Crystal record: LaAs2O4Br (P4/mmm)

LaAs2O4Br was modelled from LaBi2O4Br (P4/mmm; itself a constructed crystal) by replacing Bi by As.

Our DFT code relaxed the cell in HSE06, with our DFT code's soft PAW datasets, plane waves to 420 eV, Gaussian smearing of 0.02 eV. A copy was also relaxed with r2SCAN (our DFT code) and the machine-learned potential MACE-MPA-0.

Computing times, on virtual CPUs of a shared AMD EPYC server
Method | k-points | One run
HSE06 (our DFT code) | 7×7×3 | 35 s on 2 CPUs
r2SCAN (our DFT code) | 7×7×3 | 22 s on 1 CPU
HLE17 (VASP) | 7×7×3 | not given
CAM-B3LYP (our DFT code) | 4×4×2 | 52 s on 1 CPU
MACE-MPA-0 | n/a | under 1 s on 1 CPU
One run is the wall time to compute the 8-atom cell from scratch, at fixed geometry with those k-points, plus any analysis of its bands, orbitals and charges, which differs between methods. Semilocal runs correct the energies, forces and stresses of CAM-B3LYP (our DFT code) for a coarse k-mesh, and a single run's time leaves them out.

A machine-learned potential finds that this structure, once disturbed, distorts and gains at least 299 meV per atom. The formation energy's elemental references include the Br2 molecule.

data_LaAs2O4Br
_symmetry_space_group_name_H-M 'P4/mmm'
_symmetry_Int_Tables_number 123
_cell_length_a 3.707
_cell_length_b 3.707
_cell_length_c 9.013
_cell_angle_alpha 90
_cell_angle_beta 90
_cell_angle_gamma 90
loop_
_atom_site_label
_atom_site_fract_x
_atom_site_fract_y
_atom_site_fract_z
O1 0 0.5 0.1765
Br1 0 0 0.5
La1 0 0 0
As1 0.5 0.5 0.2729

La has 8 O at 2.44 Å; As has 4 Br at 3.33 and 4 O at 2.05 Å.

At 0 K, HSE06 finds it unstable, with imaginary vibration at the zone centre (down to 296i cm⁻¹).

Property | HSE06 | r2SCAN | MACE-MPA-0
Band gap (eV) | 1.05 | 0.53 | n/a
Formation energy (eV/atom) | −1.597 | −1.720 | −1.728
Volume per atom (Å³) | 15.48 | 15.65 | 15.82
Harmonic-mean electron mass (m_e) | n/a | 0.198 | n/a
Highest TO phonon at Γ (cm⁻¹) | 555 | 532 | 475

In HSE06 the gap is indirect. CAM-B3LYP typically makes a semiconductor's gap 2.5 eV too wide. The hybrid CAM-B3LYP in our DFT code disagrees on the band gap, giving 3.45 eV. Local-orbital vdW-DF-cx in the program SIESTA disagrees on the band gap, giving 0.26 eV.